Relaxed point defects in MgHf2Li2N4 (R-3m)

Each is one defect in a periodic cell, named by the atoms that it adds and removes. Nearby atoms may have rearranged, and its site needn't be the most stable one. Unless it was free, the lattice is the bulk crystal's, which may come from another functional.

One N vacancy (Hf18Li18Mg9N35, charge +3), loosely relaxed in r2SCAN:
80
Lattice="-4.8165 -8.3423 0 4.8165 -8.3423 0 -1.6055 0.9269 10.5523" pbc="T T T"
Mg -0.026 -11.108 0.036
Mg -3.216 -5.588 0.034
Mg -1.584 -2.765 0.032
Mg -1.444 -8.252 0.113
Mg 1.604 -8.319 0.055
Mg 4.654 -8.248 0.107
Mg 0.02 -5.573 0.057
Mg 3.189 -5.572 0.053
Mg 1.607 -2.965 0.115
N -0.009 -12.976 1.348
N -1.619 -10.185 1.297
N 1.603 -10.186 1.347
N -3.214 -7.428 1.291
N -1.602 -4.633 1.343
N 0.011 -1.84 1.291
N 0.015 -7.403 1.354
N 3.196 -7.402 1.351
N 1.605 -4.652 1.354
Hf 1.607 -12.053 2.517
Hf -3.213 -9.27 2.499
Hf 0.001 -14.825 2.573
Hf -1.596 -12.056 2.577
Hf 0.012 -9.277 2.578
Hf 3.203 -9.274 2.572
Hf -1.609 -6.483 2.57
Hf 1.609 -6.494 2.572
Hf -0.008 -3.709 2.571
N -3.214 -11.119 3.741
N -4.811 -8.344 3.736
N -1.61 -8.341 3.74
N -3.208 -5.567 3.749
N -1.597 -2.779 3.749
N -1.599 -13.901 3.76
N -0.005 -11.121 3.755
N 1.607 -8.347 3.76
N -0.006 -5.557 3.751
Li 0.013 -12.976 4.625
Li -1.632 -10.181 4.607
Li 1.612 -10.208 4.624
Li -3.227 -7.437 4.618
Li -0.007 -7.393 4.616
Li 3.229 -7.425 4.636
Li -1.6 -4.638 4.614
Li 1.585 -4.639 4.615
Li 0.012 -1.827 4.618
Li -1.653 -13.872 5.869
Li -3.217 -11.18 5.867
Li -0.019 -11.114 5.901
Li -4.818 -8.345 5.925
Li -1.562 -8.316 5.867
Li 1.551 -8.322 5.868
Li -0.007 -5.561 5.912
Li -3.164 -5.545 5.872
Li -1.598 -2.836 5.87
N -0.002 -12.98 6.793
N -1.616 -10.193 6.784
N 1.604 -10.196 6.788
N -3.245 -7.437 6.838
N -0.007 -7.418 6.819
N 3.233 -7.432 6.833
N -1.608 -4.637 6.82
N 1.601 -4.634 6.819
N -0.003 -1.82 6.838
Hf -3.082 -9.346 7.859
Hf -4.824 -6.342 7.861
Hf -1.743 -1.002 7.863
Hf -1.606 -6.484 8.008
Hf 1.594 -6.484 8.002
Hf -0.006 -3.712 8.008
Hf -1.637 -12.054 8.083
Hf -0.009 -9.243 8.081
Hf -3.193 -3.716 8.086
N -1.576 -13.929 9.189
N -3.22 -11.085 9.197
N -0.006 -11.127 9.191
N -1.644 -8.362 9.196
N 1.638 -8.361 9.191
N -3.252 -5.585 9.184
N -0.003 -5.566 9.207
N -1.605 -2.739 9.186

One N vacancy (Hf18Li18Mg9N35, charge +1), relaxed in r2SCAN:
80
Lattice="-4.8165 -8.3423 0 4.8165 -8.3423 0 -1.6055 0.9269 10.5523" pbc="T T T"
Mg -0.012 -11.116 0.007
Mg -1.549 -8.321 0.033
Mg 1.606 -8.344 0.015
Mg 4.763 -8.313 0.022
Mg -3.221 -5.574 0.013
Mg 0.012 -5.569 0.03
Mg 3.21 -5.562 0.017
Mg -1.598 -2.766 0.013
Mg 1.615 -2.839 0.036
N 0 -12.973 1.349
N -1.608 -10.193 1.34
N 1.604 -10.192 1.35
N -3.211 -7.414 1.337
N 0 -7.411 1.345
N 3.21 -7.411 1.349
N -1.605 -4.632 1.346
N 1.603 -4.635 1.345
N 0.003 -1.849 1.335
Hf 1.608 -12.052 2.54
Hf -3.211 -9.272 2.532
Hf 1.612 -6.491 2.55
Hf 0.003 -14.832 2.552
Hf -1.599 -12.052 2.554
Hf 0.005 -9.27 2.555
Hf 3.211 -9.273 2.551
Hf -1.607 -6.489 2.553
Hf -0.001 -3.708 2.554
N 0.002 -5.559 3.749
N -1.606 -13.905 3.754
N -3.211 -11.121 3.754
N 0 -11.123 3.757
N -4.815 -8.342 3.75
N -1.604 -8.34 3.753
N 1.608 -8.341 3.753
N -3.208 -5.563 3.754
N -1.601 -2.78 3.755
Li -0.002 -12.981 4.629
Li -1.614 -10.19 4.624
Li 1.61 -10.19 4.629
Li -3.221 -7.423 4.628
Li 0.001 -7.4 4.624
Li 3.218 -7.42 4.632
Li -1.598 -4.639 4.625
Li 1.597 -4.64 4.625
Li 0.002 -1.838 4.628
Li -1.632 -13.898 5.899
Li -3.218 -11.153 5.891
Li 0.005 -11.125 5.91
Li -4.82 -8.339 5.926
Li -1.584 -8.324 5.891
Li 1.582 -8.321 5.897
Li -0.001 -5.561 5.921
Li -3.189 -5.549 5.895
Li -1.607 -2.813 5.894
N -0.017 -12.986 6.799
N -1.618 -10.188 6.808
N 1.601 -10.177 6.801
N -3.229 -7.425 6.82
N -0.007 -7.414 6.807
N 3.216 -7.42 6.815
N -1.61 -4.634 6.808
N 1.601 -4.632 6.808
N -0.004 -1.835 6.821
Hf -3.149 -9.305 7.929
Hf -4.811 -6.417 7.937
Hf -1.663 -0.97 7.931
Hf -1.607 -12.053 8.023
Hf 0.005 -9.268 8.023
Hf -1.598 -6.49 8.012
Hf 1.608 -6.491 8.017
Hf 0.004 -3.714 8.012
Hf -3.195 -3.717 8.056
N -1.605 -13.909 9.205
N -3.217 -11.121 9.204
N -0.001 -11.127 9.196
N -1.615 -8.342 9.204
N 1.609 -8.345 9.208
N -3.231 -5.564 9.188
N -0.004 -5.563 9.206
N -1.614 -2.767 9.188

One N vacancy (Hf18Li18Mg9N35, charge +2, atomic moments summing to 0.4 μB), loosely relaxed in r2SCAN:
80
Lattice="-4.8165 -8.3423 0 4.8165 -8.3423 0 -1.6055 0.9269 10.5523" pbc="T T T"
Mg -0.02 -11.112 0.021
Mg 1.603 -8.33 0.034
Mg -3.218 -5.58 0.022
Mg 0.016 -5.571 0.045
Mg 3.198 -5.567 0.035
Mg -1.592 -2.766 0.021
Mg -1.491 -8.284 0.075
Mg 4.701 -8.277 0.07
Mg 1.611 -2.909 0.076
N -0.005 -12.974 1.349
N -1.613 -10.191 1.317
N 1.603 -10.19 1.349
N -3.212 -7.419 1.313
N 0.004 -7.41 1.348
N 3.203 -7.408 1.35
N -1.605 -4.632 1.345
N 1.604 -4.639 1.348
N 0.006 -1.847 1.312
Hf 1.606 -12.052 2.529
Hf -3.212 -9.271 2.513
Hf 0.001 -14.829 2.563
Hf -1.599 -12.054 2.566
Hf 0.006 -9.273 2.567
Hf 3.208 -9.273 2.562
Hf -1.607 -6.486 2.562
Hf 1.607 -6.49 2.555
Hf -0.005 -3.711 2.563
N -3.213 -11.121 3.747
N -4.814 -8.343 3.741
N -1.607 -8.341 3.747
N -1.604 -13.903 3.756
N -0.004 -11.121 3.757
N 1.607 -8.344 3.755
N -3.209 -5.566 3.751
N -0.002 -5.56 3.75
N -1.599 -2.779 3.751
Li 0.005 -12.978 4.628
Li -1.626 -10.184 4.618
Li 1.61 -10.2 4.628
Li -3.224 -7.432 4.623
Li -0.004 -7.396 4.62
Li 3.221 -7.422 4.634
Li -1.601 -4.638 4.618
Li 1.59 -4.64 4.62
Li 0.008 -1.832 4.623
Li -1.643 -13.885 5.884
Li -3.218 -11.167 5.88
Li -0.009 -11.119 5.91
Li -4.821 -8.342 5.923
Li -1.573 -8.319 5.88
Li 1.566 -8.321 5.882
Li -0.006 -5.56 5.916
Li -3.177 -5.549 5.883
Li -1.602 -2.823 5.881
N -0.012 -12.988 6.798
N -1.622 -10.189 6.802
N 1.605 -10.184 6.798
N -3.238 -7.429 6.827
N -0.007 -7.416 6.813
N 3.223 -7.424 6.821
N -1.611 -4.634 6.813
N 1.6 -4.633 6.813
N -0.005 -1.828 6.827
Hf -3.124 -9.321 7.896
Hf -4.82 -6.378 7.901
Hf -1.704 -0.983 7.898
Hf -1.603 -6.486 8.008
Hf 1.599 -6.486 8.007
Hf -0.002 -3.714 8.008
Hf -1.621 -12.059 8.055
Hf 0 -9.254 8.054
Hf -3.197 -3.718 8.07
N -1.592 -13.923 9.2
N -3.219 -11.103 9.2
N -0.005 -11.126 9.193
N -1.63 -8.351 9.2
N 1.624 -8.35 9.202
N -3.24 -5.576 9.188
N -0.004 -5.564 9.204
N -1.61 -2.755 9.188
